Relaxed surfaces of NiAsSb (Pbca)

Miller indices refer to the conventional cell with roughly a = 6.0 Å, b = 6.1 Å, c = 12.0 Å. A slab's termination, or an adsorbate's site, needn't be the most stable one. Unless it was free, the lattice is the bulk crystal's, which may come from another functional.

A (001) slab (8 As, 8 Ni and 8 Sb atoms), relaxed in RPBE:
24
Lattice="6.1244 0 0 0 6.2241 0 0 0 24.7144" pbc="T T F"
Sb 2.229 2.918 7.422
Sb 0.833 6.03 7.422
Ni 3.088 0.696 8.374
Ni 6.099 3.808 8.374
As 5.292 1.618 8.508
As 3.895 4.73 8.508
As 2.155 1.528 10.291
As 0.907 4.64 10.291
Ni 0.027 2.444 10.748
Ni 3.035 5.556 10.748
Sb 5.346 0.133 11.528
Sb 3.841 3.245 11.528
Sb 2.283 0.133 13.186
Sb 0.779 3.245 13.186
Ni 3.089 2.444 13.966
Ni 6.097 5.556 13.966
As 5.217 1.528 14.423
As 3.969 4.64 14.423
As 2.23 1.618 16.207
As 0.833 4.73 16.207
Ni 0.025 0.696 16.341
Ni 3.037 3.808 16.341
Sb 5.291 2.918 17.292
Sb 3.895 6.03 17.292

A (001) slab with H added as an adsorbate (8 As, 1 H, 8 Ni and 8 Sb atoms), relaxed in RPBE with the first 16 atoms held:
25
Lattice="6.1244 0 0 0 6.2241 0 0 0 24.7144" pbc="T T F"
Sb 2.229 2.918 6.172
Sb 0.833 6.03 6.172
Ni 3.088 0.696 7.124
Ni 6.099 3.808 7.124
As 5.292 1.618 7.258
As 3.895 4.73 7.258
As 2.155 1.528 9.041
As 0.907 4.64 9.041
Ni 0.027 2.444 9.498
Ni 3.035 5.556 9.498
Sb 5.346 0.133 10.278
Sb 3.841 3.245 10.278
Sb 2.283 0.133 11.936
Sb 0.779 3.245 11.936
Ni 3.089 2.444 12.716
Ni 6.097 5.556 12.716
As 5.222 1.524 13.163
As 3.974 4.637 13.17
As 2.219 1.57 14.92
As 0.842 4.783 14.932
Ni 0.007 0.729 15.113
Ni 3.044 3.792 15.117
Sb 5.356 2.968 16.073
Sb 3.919 6.036 16.127
H 2.476 2.855 16.247

A (001) slab with H added as an adsorbate (8 As, 1 H, 8 Ni and 8 Sb atoms), relaxed in RPBE with the first 16 atoms held:
25
Lattice="6.1244 0 0 0 6.2241 0 0 0 24.7144" pbc="T T F"
Sb 2.229 2.918 6.172
Sb 0.833 6.03 6.172
Ni 3.088 0.696 7.124
Ni 6.099 3.808 7.124
As 5.292 1.618 7.258
As 3.895 4.73 7.258
As 2.155 1.528 9.041
As 0.907 4.64 9.041
Ni 0.027 2.444 9.498
Ni 3.035 5.556 9.498
Sb 5.346 0.133 10.278
Sb 3.841 3.245 10.278
Sb 2.283 0.133 11.936
Sb 0.779 3.245 11.936
Ni 3.089 2.444 12.716
Ni 6.097 5.556 12.716
As 5.196 1.488 13.07
As 3.953 4.645 13.173
As 2.196 1.722 14.966
As 0.872 4.895 15.021
Ni 6.109 0.807 15.093
Ni 3.018 3.92 15.154
Sb 5.272 3.037 15.966
Sb 3.854 6.165 16.112
H 5.673 3.187 17.65
